Relaxed structures from a DFT study of Nb on Ge's site in GeSi3 (P-4m2)

They can include metastable forms and reference structures, such as a clean host or a free molecule. Learned potentials proposed many of the starting structures, and made any amorphous part.

A periodic cell (Ge11NbSi36, charge +1), relaxed in r2SCAN:
48
Lattice="-3.8855 -7.7711 -5.4926 3.8855 -7.7711 5.4926 -7.7711 3.8855 5.4926" pbc="T T T"
Si -5.754 -5.916 -2.838
Si -5.751 -3.948 -1.484
Si -1.997 -3.947 -1.488
Si -1.919 -11.671 -1.355
Si -5.84 -7.766 -1.387
Si -1.936 -7.758 -1.401
Ge -3.885 -11.643 0.008
Ge 0.004 -7.763 0.007
Ge -7.779 -7.744 0.018
Ge -3.876 -7.744 -0.012
Ge -7.645 -3.891 0.002
Ge -3.872 -3.894 -0.004
Si 0.01 -14.031 1.122
Si -3.848 -9.684 1.367
Si 0.011 -9.742 1.409
Si -7.763 -5.816 1.415
Si -3.89 -5.822 1.406
Si -0.024 -5.769 1.386
Si -7.744 -1.938 1.387
Si -3.893 -1.95 1.395
Si -0.024 -1.968 1.639
Si -9.757 -2.04 2.619
Si -1.93 -9.725 2.748
Si -5.787 -9.611 2.687
Si 1.949 -9.707 2.801
Si -9.656 -5.846 2.821
Si -5.826 -5.794 2.764
Si -1.954 -5.818 2.754
Si -2.027 -1.974 2.836
Si -5.826 -1.926 2.757
Si -5.68 -11.462 4.108
Si -1.965 -7.771 4.077
Si -5.826 -7.732 4.097
Si 1.789 -7.617 4.109
Si -5.827 -3.859 4.103
Si -1.97 -3.921 4.142
Si -5.815 0.027 4.088
Nb -7.763 3.137 4.989
Ge -7.814 0.074 5.416
Ge -7.74 -7.922 5.52
Ge -3.89 -7.756 5.505
Ge -3.904 -3.877 5.534
Ge -0.104 -7.737 5.567
Si -3.893 -5.811 6.93
Si -0.01 -5.775 6.945
Si -3.878 -1.92 6.892
Si -5.846 -1.858 8.186
Si -1.972 -5.772 8.304

A periodic cell (Ge11NbSi36, charge -1, atomic moments summing to 1.2 μB), relaxed in r2SCAN:
48
Lattice="-3.8855 -7.7711 -5.4926 3.8855 -7.7711 5.4926 -7.7711 3.8855 5.4926" pbc="T T T"
Si -1.928 -9.739 -2.71
Si -5.838 -5.803 -2.708
Si -1.92 -5.784 -2.707
Si -1.933 -11.687 -1.407
Si -5.828 -7.768 -1.402
Si -1.925 -7.761 -1.421
Si -5.838 -3.872 -1.371
Si -1.93 -3.851 -1.387
Nb -0.009 -15.529 0.011
Ge -3.865 -7.755 -0.021
Ge -0.006 -7.77 0.003
Ge -7.781 -3.874 0.019
Ge -3.874 -3.876 0.013
Si -3.866 -9.7 1.362
Si -0.012 -9.732 1.363
Si -7.78 -5.83 1.405
Si -3.882 -5.827 1.4
Si -0.014 -5.813 1.364
Si -7.782 -1.93 1.406
Si -3.877 -1.936 1.405
Si 0.01 -13.522 1.502
Si 0.004 -2.002 1.492
Si -5.799 -9.707 2.701
Si -1.941 -9.724 2.739
Si 1.913 -9.742 2.705
Si -5.832 -5.833 2.745
Si -1.939 -5.828 2.748
Si -5.829 -1.937 2.743
Si -1.955 -1.969 2.788
Si -5.767 -11.659 4.007
Si 1.88 -7.781 3.985
Si -5.835 -7.788 4.065
Si -1.95 -7.782 4.078
Si -5.832 -3.886 4.085
Si -1.965 -3.905 4.118
Si -5.825 0.011 4.072
Ge -7.772 -7.8 5.479
Ge -3.895 -7.778 5.475
Ge 0.005 -7.785 5.466
Ge -3.903 -3.906 5.517
Ge 0.01 -3.897 5.488
Ge -7.765 0.033 5.486
Ge -3.887 0.004 5.489
Si -3.891 -5.856 6.894
Si 0.025 -5.851 6.869
Si -3.89 -1.939 6.884
Si -1.911 -5.843 8.197
Si -5.858 -1.93 8.194

A periodic cell (Ge11NbSi36, charge -3), relaxed in r2SCAN:
48
Lattice="-3.8855 -7.7711 -5.4926 3.8855 -7.7711 5.4926 -7.7711 3.8855 5.4926" pbc="T T T"
Si -1.934 -9.727 -2.694
Si -5.822 -5.794 -2.679
Si -1.919 -5.766 -2.689
Si -1.924 -11.685 -1.408
Si -5.827 -7.755 -1.386
Si -1.915 -7.744 -1.419
Si -5.848 -3.854 -1.356
Si -1.917 -3.83 -1.384
Ge -3.868 -11.66 0.004
Ge 0.001 -11.73 0.011
Ge -7.764 -7.76 0.019
Ge -3.853 -7.742 -0.011
Ge -0.014 -7.75 0.025
Ge -7.797 -3.863 0.033
Ge -3.864 -3.863 0.02
Ge 0.012 -3.781 0.018
Si -0.015 -9.742 1.342
Si -0.012 -5.771 1.345
Si -3.873 -9.683 1.368
Si -7.781 -5.822 1.426
Si -3.879 -5.816 1.416
Si -7.784 -1.921 1.418
Si -3.865 -1.928 1.428
Si 0.03 -1.853 1.446
Si 0.014 -13.59 1.514
Si 1.906 -9.75 2.695
Si -5.797 -9.719 2.724
Si -1.935 -9.709 2.747
Si 1.901 -5.802 2.702
Si -5.833 -5.838 2.769
Si -1.924 -5.82 2.759
Si -5.827 -1.924 2.763
Si -1.915 -1.945 2.791
Si 1.829 -7.786 3.952
Si -5.813 -11.661 4.057
Si -5.84 -7.794 4.077
Si -1.942 -7.773 4.093
Si -5.842 -3.88 4.096
Si -1.962 -3.886 4.116
Si -5.82 0.021 4.084
Nb 3.807 -7.705 5.44
Ge -3.895 -7.767 5.486
Ge 0.012 -7.777 5.491
Ge -3.898 -3.899 5.518
Si -3.887 -5.842 6.902
Si 0.034 -5.841 6.887
Si -3.892 -1.936 6.898
Si -1.904 -5.83 8.215

A periodic cell (Ge11NbSi36, charge -2, atomic moments summing to 0.8 μB), relaxed in r2SCAN:
48
Lattice="-3.8855 -7.7711 -5.4926 3.8855 -7.7711 5.4926 -7.7711 3.8855 5.4926" pbc="T T T"
Si -1.931 -9.736 -2.703
Si -5.829 -5.806 -2.706
Si -1.92 -5.785 -2.703
Si -1.926 -11.689 -1.409
Si -5.827 -7.766 -1.403
Si -1.925 -7.759 -1.424
Si -5.828 -3.87 -1.374
Si -1.917 -3.85 -1.392
Ge -0.002 -11.72 0.01
Ge -7.767 -7.768 0.008
Ge -3.864 -7.751 -0.019
Ge -0.018 -7.768 0.013
Ge -7.77 -3.875 0.019
Ge -3.863 -3.874 0.016
Si -0.019 -9.742 1.345
Si -0.018 -5.803 1.347
Si -3.867 -9.696 1.362
Si -7.782 -5.83 1.411
Si -3.886 -5.828 1.407
Si -7.779 -1.932 1.41
Si -3.874 -1.935 1.413
Si 0.013 -13.61 1.495
Si 0.01 -1.915 1.479
Si 1.902 -9.757 2.696
Si -5.796 -9.704 2.711
Si -1.937 -9.719 2.742
Si -1.935 -5.832 2.749
Si 1.9 -5.807 2.701
Si -5.837 -5.838 2.758
Si -1.942 -1.962 2.788
Si -5.829 -1.934 2.754
Si 1.844 -7.787 3.946
Si -5.754 -11.662 4.003
Si -5.839 -7.79 4.075
Si -1.947 -7.782 4.08
Si -5.844 -3.885 4.091
Si -1.966 -3.905 4.11
Si -5.822 0.012 4.079
Ge -3.893 -7.777 5.48
Ge 0.005 -7.787 5.471
Ge -3.903 -3.903 5.519
Ge 0.012 -3.897 5.489
Ge -7.758 0.064 5.505
Si -3.892 -5.851 6.899
Si 0.027 -5.853 6.871
Si -3.893 -1.942 6.895
Si -1.907 -5.847 8.204
Nb -3.918 -3.871 10.917

A periodic cell (Ge11NbSi36, charge -2, atomic moments summing to 1.4 μB), relaxed in r2SCAN:
48
Lattice="-3.8855 -7.7711 -5.4926 3.8855 -7.7711 5.4926 -7.7711 3.8855 5.4926" pbc="T T T"
Nb -3.861 -7.761 -5.411
Si -1.921 -9.753 -2.686
Si -5.85 -5.792 -2.699
Si -1.919 -5.767 -2.686
Si -1.919 -11.71 -1.4
Si -5.823 -7.761 -1.415
Si -1.927 -7.758 -1.426
Si -5.865 -3.856 -1.37
Si -1.932 -3.833 -1.372
Ge -7.77 -7.762 -0.011
Ge -0.01 -7.769 -0.001
Ge -3.864 -7.748 -0.024
Ge -7.819 -3.869 0.014
Ge -3.891 -3.865 0.018
Si -3.866 -9.703 1.351
Si -0.006 -9.728 1.362
Si -7.792 -5.823 1.401
Si -3.885 -5.826 1.391
Si -0.009 -5.818 1.365
Si -7.794 -1.932 1.405
Si -3.875 -1.925 1.402
Si 0.008 -13.509 1.544
Si 0.004 -2.016 1.538
Si -5.803 -9.715 2.68
Si -1.941 -9.719 2.737
Si 1.918 -9.727 2.71
Si -5.836 -5.839 2.738
Si -1.943 -5.835 2.742
Si -5.832 -1.929 2.738
Si -1.964 -1.969 2.801
Si -5.808 -11.66 3.978
Si 1.953 -7.782 4.006
Si -5.828 -7.797 4.054
Si -1.93 -7.783 4.066
Si -5.844 -3.888 4.067
Si -1.978 -3.92 4.109
Si -5.829 0.02 4.063
Ge 0.039 -7.791 5.449
Ge -7.756 -7.812 5.491
Ge -3.881 -7.784 5.464
Ge -3.917 -3.913 5.505
Ge 0.005 -3.905 5.482
Ge -7.759 0.043 5.502
Si -3.902 -5.862 6.878
Si 0.025 -5.857 6.858
Si -3.894 -1.94 6.863
Si -1.918 -5.84 8.178
Si -5.847 -1.95 8.195

A periodic cell (Ge11NbSi36, atomic moments summing to 0.6 μB), relaxed in r2SCAN:
48
Lattice="-3.8855 -7.7711 -5.4926 3.8855 -7.7711 5.4926 -7.7711 3.8855 5.4926" pbc="T T T"
Si -5.757 -5.882 -2.816
Si -1.905 -9.75 -2.676
Si -5.748 -3.934 -1.455
Si -1.963 -3.904 -1.461
Si -1.927 -11.705 -1.378
Si -5.826 -7.766 -1.404
Si -1.927 -7.755 -1.431
Ge -0.002 -11.805 0.014
Ge -7.762 -7.752 0.011
Ge -0.019 -7.799 0.008
Ge -3.86 -7.741 -0.027
Ge -7.631 -3.88 0.027
Ge -3.852 -3.887 -0.002
Ge -0.035 -3.835 -0.028
Si 0.034 -13.907 1.202
Si -0.024 -9.793 1.353
Si -3.852 -9.683 1.353
Si -7.769 -5.825 1.418
Si -3.885 -5.824 1.403
Si -0.023 -5.811 1.358
Si -7.75 -1.928 1.406
Si -3.887 -1.944 1.406
Si -0.007 -2.021 1.601
Si -1.939 -9.732 2.738
Si 1.863 -9.713 2.746
Si -5.787 -9.615 2.678
Si -1.943 -5.838 2.747
Si -9.747 -1.976 2.662
Si -5.826 -5.807 2.761
Si -1.994 -1.98 2.822
Si -5.823 -1.913 2.767
Si 1.777 -7.711 4.017
Si -5.617 -11.456 4.087
Si -1.967 -7.784 4.086
Si -5.841 -7.745 4.098
Si -5.841 -3.865 4.1
Si -1.977 -3.927 4.131
Si -5.823 0.035 4.107
Nb -7.727 3.373 5.126
Ge -3.898 -7.754 5.508
Ge -0.066 -7.747 5.54
Ge -3.912 -3.895 5.529
Ge -0.003 -3.889 5.5
Si -3.924 -5.817 6.942
Si -0.015 -5.798 6.946
Si -3.891 -1.932 6.889
Si -5.865 -1.9 8.184
Si -1.978 -5.761 8.312

A periodic cell (Ge11NbSi36, charge +1), relaxed in r2SCAN:
48
Lattice="-3.8855 -7.7711 -5.4926 3.8855 -7.7711 5.4926 -7.7711 3.8855 5.4926" pbc="T T T"
Si -2.04 -9.685 -2.826
Si -2.037 -5.833 -2.824
Si -5.968 -5.799 -2.697
Si -1.995 -11.631 -1.433
Si -5.898 -7.77 -1.409
Si -2.011 -7.757 -1.447
Si -5.966 -3.853 -1.394
Si -2.058 -3.905 -1.428
Ge -0.047 -7.763 -0.019
Ge -3.939 -7.748 -0.038
Ge -0.071 -4.004 -0.049
Ge -7.945 -3.871 0.007
Ge -3.997 -3.89 0.007
Nb -11 -3.877 0.512
Si -3.883 -9.686 1.346
Si -0.216 -13.419 1.397
Si -7.834 -5.831 1.379
Si -3.929 -5.834 1.388
Si -0.234 -2.102 1.372
Si -7.845 -1.916 1.375
Si -3.963 -1.939 1.382
Si 0.009 -9.65 1.463
Si 0.007 -5.886 1.463
Si -5.839 -9.641 2.639
Si -1.978 -9.695 2.737
Si -5.874 -5.818 2.725
Si -1.976 -5.835 2.742
Si -5.9 -1.947 2.727
Si 1.986 -9.668 2.836
Si 2 -5.881 2.835
Si -2.086 -1.976 2.8
Si -5.935 -11.646 3.845
Si -5.827 -7.762 4.052
Si -1.886 -7.769 4.083
Si -5.872 -3.886 4.072
Si -2.002 -3.916 4.112
Si -5.896 -0.002 4.053
Si 2.325 -7.781 4.359
Ge -7.781 -7.645 5.441
Ge -3.873 -7.772 5.454
Ge 0.118 -7.782 5.471
Ge -3.943 -3.901 5.498
Ge -0.037 -3.876 5.482
Ge -3.967 0.008 5.469
Si -0.04 -5.837 6.844
Si -3.947 -5.851 6.866
Si -3.931 -1.933 6.86
Si -1.986 -5.887 8.142

A periodic cell (Ge11NbSi36, atomic moments summing to 0.7 μB), relaxed in r2SCAN:
48
Lattice="-3.8855 -7.7711 -5.4926 3.8855 -7.7711 5.4926 -7.7711 3.8855 5.4926" pbc="T T T"
Si -1.962 -9.716 -2.748
Si -5.879 -5.8 -2.732
Si -1.95 -5.762 -2.746
Si -1.914 -7.735 -1.451
Si -1.898 -11.65 -1.418
Si -5.823 -7.766 -1.433
Si -5.908 -3.862 -1.401
Si -1.937 -3.858 -1.391
Ge -3.854 -7.731 -0.064
Ge -3.857 -11.653 -0.035
Ge -7.906 -3.861 -0.02
Ge -3.918 -3.876 -0.02
Nb -11.12 -3.862 0.276
Si -3.824 -9.673 1.312
Si 0.062 -9.669 1.412
Si -7.811 -5.827 1.362
Si -3.875 -5.82 1.372
Si 0.063 -5.842 1.414
Si -7.81 -1.903 1.36
Si -3.893 -1.926 1.36
Si -0.042 -13.408 1.482
Si -0.067 -2.08 1.461
Si -5.781 -9.636 2.598
Si -1.918 -9.707 2.714
Si -5.838 -5.821 2.696
Si -1.913 -5.827 2.717
Si -5.845 -1.943 2.692
Si -2.005 -1.972 2.771
Si -5.8 -11.656 3.744
Si -5.791 -7.765 4.033
Si -5.831 -3.883 4.042
Si -5.829 -0.003 4.032
Si -1.847 -7.771 4.05
Si -1.949 -3.909 4.092
Si 2.274 -7.771 4.2
Ge -3.831 -7.767 5.42
Ge 0.163 -7.792 5.408
Ge -3.894 0.009 5.445
Ge -7.721 -7.706 5.464
Ge -7.753 -3.865 5.481
Ge -3.898 -3.903 5.471
Ge -7.748 -0.032 5.474
Si -3.898 -5.857 6.841
Si 0.043 -5.863 6.8
Si -3.89 -1.931 6.835
Si -1.907 -5.906 8.09
Si -5.766 -5.79 8.276
Si -5.755 -1.973 8.28

A periodic cell (Ge11NbSi36, charge -1, atomic moments summing to 1.1 μB), relaxed in r2SCAN:
48
Lattice="-3.8855 -7.7711 -5.4926 3.8855 -7.7711 5.4926 -7.7711 3.8855 5.4926" pbc="T T T"
Si -2.083 -9.715 -2.792
Si -2.08 -5.782 -2.793
Si -5.956 -5.781 -2.71
Si -1.995 -7.742 -1.464
Si -1.964 -11.639 -1.43
Si -5.896 -7.767 -1.429
Si -5.936 -3.852 -1.389
Si -2.005 -3.891 -1.395
Ge -3.924 -7.737 -0.054
Ge -7.926 -3.858 -0.05
Ge -0.031 -11.578 0.006
Ge -0.053 -7.768 0.01
Ge -0.06 -3.955 0.014
Ge -3.962 -3.876 0.005
Nb -10.935 -3.884 0.476
Si -3.878 -9.679 1.331
Si -0.209 -13.479 1.41
Si -7.885 -5.816 1.362
Si -3.938 -5.826 1.393
Si -0.234 -2.046 1.4
Si -7.896 -1.92 1.369
Si -3.975 -1.925 1.387
Si 0.033 -9.667 1.461
Si 0.022 -5.874 1.459
Si -5.835 -9.652 2.613
Si -1.963 -9.693 2.735
Si -5.909 -5.828 2.717
Si -1.971 -5.841 2.746
Si -5.934 -1.937 2.715
Si -2.089 -1.996 2.798
Si 1.983 -9.645 2.869
Si 1.986 -5.913 2.864
Si -5.911 -11.652 3.789
Si -5.87 -7.777 4.05
Si -1.888 -7.773 4.094
Si -5.901 -3.883 4.063
Si -2.027 -3.922 4.123
Si -5.913 0.009 4.051
Si 2.412 -7.786 4.395
Ge -3.9 -7.772 5.442
Ge 0.161 -7.791 5.432
Ge -3.974 -3.91 5.506
Ge -0.031 -3.886 5.469
Ge -3.966 0.006 5.458
Si -0.03 -5.862 6.826
Si -3.967 -5.865 6.875
Si -3.955 -1.929 6.864
Si -1.977 -5.882 8.111

A periodic cell (Ge11NbSi36, atomic moments summing to 0.6 μB), relaxed in r2SCAN:
48
Lattice="-3.8855 -7.7711 -5.4926 3.8855 -7.7711 5.4926 -7.7711 3.8855 5.4926" pbc="T T T"
Si -2.051 -9.678 -2.825
Si -2.07 -5.809 -2.817
Si -5.994 -5.775 -2.683
Si -2.002 -7.745 -1.453
Si -1.983 -11.628 -1.438
Si -5.905 -7.763 -1.417
Si -2.035 -3.907 -1.404
Si -5.951 -3.841 -1.378
Ge -0.014 -11.561 -0.021
Ge -0.049 -7.766 -0.002
Ge -3.936 -7.744 -0.048
Ge -0.064 -3.972 -0.008
Ge -7.94 -3.871 -0.026
Ge -3.975 -3.884 0.015
Nb -10.936 -3.833 0.505
Si -3.884 -9.683 1.339
Si -0.243 -2.018 1.343
Si -0.26 -13.455 1.422
Si -7.848 -5.826 1.367
Si -3.93 -5.834 1.393
Si -7.878 -1.926 1.369
Si -3.968 -1.932 1.39
Si 0.024 -9.663 1.466
Si 0.02 -5.884 1.47
Si -5.837 -9.662 2.633
Si -1.972 -9.694 2.734
Si -5.887 -5.824 2.724
Si -1.971 -5.835 2.746
Si -5.921 -1.947 2.721
Si -2.075 -1.976 2.794
Si 1.993 -9.666 2.853
Si 2.007 -5.9 2.856
Si -5.919 -11.68 3.813
Si -5.846 -7.777 4.043
Si -5.913 0 4.049
Si -1.881 -7.771 4.084
Si -5.882 -3.886 4.072
Si -2.008 -3.912 4.11
Si 2.381 -7.797 4.396
Ge -3.885 -7.784 5.44
Ge 0.145 -7.787 5.455
Ge -3.95 -3.911 5.498
Ge -0.034 -3.88 5.475
Ge -3.976 0.003 5.464
Si -0.043 -5.848 6.833
Si -3.961 -5.87 6.859
Si -3.937 -1.938 6.859
Si -1.992 -5.897 8.112

A periodic cell (Ge23NbSi72, atomic moments summing to 0.6 μB), relaxed in r2SCAN:
96
Lattice="7.7711 0 -10.9852 3.8855 11.6566 -5.4926 7.7711 3.8855 10.9852" pbc="T T T"
Si 9.701 9.704 -13.684
Si 9.714 7.762 -12.359
Si 9.717 11.666 -12.366
Si 13.598 11.654 -12.387
Ge 7.775 7.76 -10.985
Ge 11.666 7.771 -10.973
Ge 11.664 11.66 -10.976
Si 7.772 5.821 -9.576
Si 11.662 5.831 -9.573
Si 7.78 9.707 -9.602
Si 11.664 9.722 -9.574
Si 15.537 13.587 -9.61
Si 7.78 2 -9.491
Si 5.852 9.7 -8.264
Si 5.822 1.966 -8.19
Si 9.738 1.961 -8.201
Si 5.836 5.83 -8.228
Si 9.716 5.824 -8.236
Si 9.711 9.719 -8.248
Si 13.612 9.717 -8.241
Si 13.613 13.6 -8.238
Si 5.891 11.656 -6.961
Si 5.825 3.906 -6.865
Si 9.731 3.903 -6.865
Si 5.84 7.78 -6.893
Si 9.706 7.782 -6.908
Si 13.605 7.778 -6.898
Si 9.722 11.658 -6.888
Si 13.611 11.661 -6.893
Ge 3.89 0.004 -5.486
Ge 3.888 3.911 -5.477
Ge 7.778 3.888 -5.48
Ge 11.672 3.899 -5.479
Ge 7.777 7.771 -5.489
Ge 11.649 7.792 -5.519
Ge 7.783 11.655 -5.475
Ge 11.669 11.661 -5.488
Ge 15.549 11.656 -5.484
Si 7.776 1.947 -4.075
Si 3.895 1.961 -4.097
Si 3.891 5.846 -4.078
Si 7.78 5.834 -4.077
Si 11.648 5.866 -4.112
Si 7.772 9.71 -4.08
Si 11.664 9.72 -4.089
Si 15.556 9.716 -4.082
Si 11.664 13.609 -4.085
Si 15.558 13.599 -4.078
Si 3.888 9.655 -3.994
Si 13.587 5.861 -2.793
Si 5.828 1.944 -2.741
Si 1.954 5.835 -2.735
Si 5.835 5.835 -2.738
Si 9.726 5.836 -2.741
Si 5.85 9.688 -2.71
Si 9.721 9.711 -2.748
Si 13.609 9.712 -2.749
Si 9.721 13.599 -2.745
Si 13.608 13.599 -2.746
Si 13.492 3.889 -1.527
Si 1.953 3.885 -1.402
Si 5.827 3.891 -1.399
Si 9.717 3.891 -1.396
Si 5.853 7.76 -1.364
Si 9.725 7.777 -1.392
Si 13.601 7.772 -1.405
Si 9.718 11.656 -1.404
Si 13.607 11.656 -1.405
Ge 3.887 3.886 0.005
Ge 7.774 3.891 0.002
Ge 11.658 3.891 0.023
Nb 15.487 3.883 -0.024
Ge 7.796 7.762 0.025
Ge 11.668 7.776 0.006
Ge 15.546 7.768 -0.013
Ge 7.766 11.645 -0.017
Ge 11.663 11.655 -0.008
Si 3.887 1.951 1.414
Si 7.787 5.826 1.424
Si 11.676 5.844 1.419
Si 7.786 9.722 1.408
Si 11.668 9.724 1.41
Si 11.669 13.598 1.394
Si 9.725 9.716 2.75
Si 9.701 13.569 2.699
Si 5.836 5.826 2.752
Si 9.731 5.828 2.757
Si 5.837 3.887 4.098
Si 9.725 3.887 4.095
Si 9.726 7.78 4.096
Si 9.711 11.664 4.09
Ge 7.782 3.887 5.492
Ge 7.778 7.779 5.485
Ge 11.659 11.664 5.481
Si 7.78 5.841 6.885
Si 9.728 5.846 8.216

A periodic cell (Ge23NbSi72, charge +1), relaxed in r2SCAN:
96
Lattice="7.7711 0 -10.9852 3.8855 11.6566 -5.4926 7.7711 3.8855 10.9852" pbc="T T T"
Si 9.706 7.739 -12.36
Si 9.719 11.658 -12.37
Si 13.605 11.672 -12.369
Ge 11.652 7.774 -10.972
Ge 11.661 11.66 -10.97
Si 7.634 2.115 -9.554
Si 11.67 5.825 -9.577
Si 7.778 5.86 -9.555
Si 7.81 9.692 -9.607
Si 11.664 9.718 -9.568
Si 15.606 13.625 -9.514
Si 9.689 1.933 -8.258
Si 9.729 5.829 -8.229
Si 9.721 9.693 -8.223
Si 13.604 9.718 -8.23
Si 13.636 13.607 -8.213
Si 5.821 11.653 -7.13
Si 5.825 3.916 -6.866
Si 9.706 3.885 -6.888
Si 5.845 7.759 -6.889
Si 9.742 7.753 -6.859
Si 13.601 7.772 -6.893
Si 9.672 11.658 -6.914
Si 13.578 11.658 -6.886
Ge 7.772 3.88 -5.477
Ge 11.668 3.871 -5.476
Ge 7.782 7.756 -5.483
Ge 7.699 11.655 -5.494
Ge 11.616 11.657 -5.488
Ge 15.532 11.657 -5.489
Ge 11.691 7.744 -5.447
Nb 4.612 11.662 -4.985
Si 7.804 1.942 -4.068
Si 3.924 1.954 -4.118
Si 3.895 5.788 -4.069
Si 7.805 5.819 -4.073
Si 3.742 9.554 -4.068
Si 7.758 9.704 -4.093
Si 11.651 9.713 -4.087
Si 15.541 9.713 -4.093
Si 11.647 13.598 -4.085
Si 15.528 13.6 -4.088
Si 11.717 5.79 -4.029
Si 5.801 9.743 -2.766
Si 13.598 9.717 -2.754
Si 5.843 1.957 -2.747
Si 5.849 5.823 -2.746
Si 9.751 5.818 -2.724
Si 9.707 9.716 -2.746
Si 9.706 13.595 -2.742
Si 13.588 13.601 -2.744
Si 17.411 13.574 -2.679
Si 13.685 5.754 -2.646
Si 1.969 3.891 -1.401
Si 5.875 3.889 -1.389
Si 9.816 3.885 -1.371
Si 5.805 7.775 -1.416
Si 9.722 7.774 -1.403
Si 13.592 7.77 -1.419
Si 9.711 11.654 -1.401
Si 13.596 11.655 -1.407
Si 14.013 3.883 -1.128
Ge 3.913 3.889 -0.002
Ge 7.834 3.883 0.008
Ge 11.822 3.885 0.01
Ge 7.765 7.781 -0.019
Ge 11.663 7.771 0.007
Ge 15.543 7.867 -0.039
Ge 11.654 11.649 -0.006
Ge 15.534 11.645 -0.007
Ge 7.796 11.684 0.035
Ge 15.539 15.538 0.002
Si 3.875 1.948 1.399
Si 7.762 5.833 1.392
Si 11.642 5.825 1.404
Si 7.765 9.715 1.397
Si 11.652 9.714 1.402
Si 11.655 13.588 1.394
Si 9.699 5.831 2.742
Si 9.707 9.714 2.738
Si 13.595 9.713 2.744
Si 13.627 13.526 2.674
Si 5.834 5.828 2.753
Si 13.525 5.856 2.812
Si 9.801 13.665 2.849
Si 5.828 3.883 4.091
Si 9.708 3.887 4.087
Si 9.71 7.773 4.082
Si 9.7 11.656 4.081
Ge 7.773 3.882 5.495
Ge 7.771 7.775 5.487
Ge 11.647 7.773 5.483
Ge 11.652 11.562 5.461
Si 7.769 5.834 6.886
Si 9.742 5.895 8.165
Si 9.713 9.711 8.236

A periodic cell (Ge23NbSi72, charge -1, atomic moments summing to 1.2 μB), relaxed in r2SCAN:
96
Lattice="7.7711 0 -10.9852 3.8855 11.6566 -5.4926 7.7711 3.8855 10.9852" pbc="T T T"
Si 9.706 9.69 -13.71
Si 9.705 7.758 -12.375
Si 13.588 11.647 -12.402
Si 9.714 11.655 -12.395
Nb 7.771 0.002 -10.983
Ge 7.774 3.903 -10.976
Ge 7.773 7.765 -10.986
Ge 11.661 7.767 -10.985
Ge 11.653 11.654 -10.986
Si 7.769 5.841 -9.582
Si 11.656 5.825 -9.579
Si 7.776 9.704 -9.605
Si 11.658 9.711 -9.582
Si 15.538 13.577 -9.605
Si 7.776 2.016 -9.51
Si 5.85 9.704 -8.261
Si 5.821 1.964 -8.216
Si 9.727 1.964 -8.213
Si 5.833 5.829 -8.236
Si 9.713 5.827 -8.236
Si 9.709 9.724 -8.247
Si 13.605 9.717 -8.241
Si 5.904 11.655 -6.961
Si 5.821 3.898 -6.884
Si 9.739 3.894 -6.872
Si 5.829 7.773 -6.9
Si 9.704 7.781 -6.911
Si 13.599 7.773 -6.9
Si 9.739 11.659 -6.888
Si 13.619 11.659 -6.896
Ge 3.895 0.001 -5.491
Ge 3.89 3.894 -5.493
Ge 7.776 3.886 -5.491
Ge 11.672 3.898 -5.471
Ge 3.889 7.753 -5.49
Ge 7.769 7.77 -5.494
Ge 11.644 7.785 -5.514
Ge 7.794 11.655 -5.494
Ge 11.68 11.658 -5.492
Ge 15.558 11.652 -5.491
Si 7.774 1.94 -4.088
Si 3.895 1.957 -4.11
Si 3.883 5.817 -4.089
Si 7.773 5.827 -4.087
Si 11.657 5.859 -4.1
Si 7.77 9.71 -4.088
Si 11.662 9.713 -4.092
Si 15.545 9.707 -4.088
Si 11.66 13.599 -4.087
Si 15.55 13.597 -4.091
Si 3.887 9.639 -4.024
Si 1.967 1.95 -2.769
Si 13.586 5.844 -2.765
Si 5.827 1.94 -2.748
Si 9.72 1.945 -2.748
Si 1.946 5.825 -2.742
Si 5.827 5.831 -2.744
Si 9.718 5.828 -2.745
Si 5.838 9.685 -2.728
Si 9.715 9.71 -2.75
Si 13.602 9.711 -2.743
Si 13.607 13.599 -2.749
Si 13.525 3.886 -1.474
Si 1.938 3.88 -1.406
Si 5.814 3.884 -1.406
Si 9.692 3.885 -1.396
Si 5.852 7.761 -1.379
Si 9.721 7.769 -1.399
Si 13.607 7.769 -1.401
Si 9.711 11.654 -1.408
Si 13.601 11.656 -1.405
Ge 3.876 3.883 0
Ge 7.75 3.884 0
Ge 11.638 3.883 -0.005
Ge 7.788 7.758 0.02
Ge 11.665 7.77 0.003
Ge 7.754 11.643 -0.021
Ge 11.655 11.656 -0.004
Si 3.882 1.941 1.405
Si 7.781 5.817 1.416
Si 11.664 5.824 1.404
Si 7.779 9.712 1.403
Si 11.661 9.714 1.404
Si 11.659 13.594 1.404
Si 5.827 1.944 2.744
Si 5.831 5.825 2.749
Si 9.719 9.717 2.75
Si 9.695 13.589 2.72
Si 9.726 5.822 2.752
Si 5.835 3.884 4.096
Si 9.723 3.881 4.094
Si 9.718 7.77 4.088
Si 9.723 11.662 4.085
Ge 7.779 3.884 5.497
Ge 7.773 7.766 5.49
Si 7.775 5.829 6.898

A periodic cell (Ge11NbSi36, atomic moments summing to 0.6 μB), relaxed in r2SCAN:
48
Lattice="-3.8855 -7.7711 -5.4926 3.8855 -7.7711 5.4926 -7.7711 3.8855 5.4926" pbc="T T T"
Si -5.779 -5.799 -2.684
Si -1.913 -11.716 -1.377
Si -5.779 -7.778 -1.388
Si -1.921 -7.805 -1.384
Si -1.957 -3.876 -1.37
Si -5.887 -3.882 -1.327
Ge -3.841 -11.681 0.045
Ge -7.741 -7.779 -0.01
Ge -3.855 -7.804 0.046
Ge -7.892 -3.9 0.038
Ge -3.892 -3.896 0.043
Nb -0.513 -0.028 0.33
Si -0.017 -9.755 1.365
Si -7.73 -5.854 1.417
Si -3.842 -5.851 1.427
Si -0.009 -5.843 1.355
Si -7.737 -1.964 1.428
Si -3.812 -1.955 1.427
Si 0.086 -13.471 1.511
Si -3.879 -9.749 1.456
Si 0.102 -2.127 1.504
Si -5.843 -9.776 2.803
Si -1.914 -9.744 2.776
Si -9.629 -5.887 2.81
Si -5.783 -5.852 2.756
Si -1.894 -5.841 2.769
Si -5.779 -1.961 2.751
Si -1.882 -1.984 2.802
Si -9.644 -1.939 2.82
Si 1.995 -7.785 3.798
Si -5.77 -7.805 4.08
Si -1.834 -7.792 4.101
Si -5.788 -3.91 4.095
Si -1.909 -3.921 4.143
Si -5.807 -0.02 4.082
Si -6.117 -11.683 4.248
Ge -7.727 -7.797 5.463
Ge -3.809 -7.812 5.491
Ge 0.166 -7.774 5.518
Ge -7.744 -3.914 5.492
Ge -3.863 -3.925 5.524
Ge -7.766 -0.031 5.459
Si -3.846 -5.885 6.892
Si -3.846 -1.947 6.873
Si 0.039 -5.83 6.953
Si -5.841 -5.93 8.148
Si -5.833 -1.887 8.132
Si -1.949 -5.82 8.299
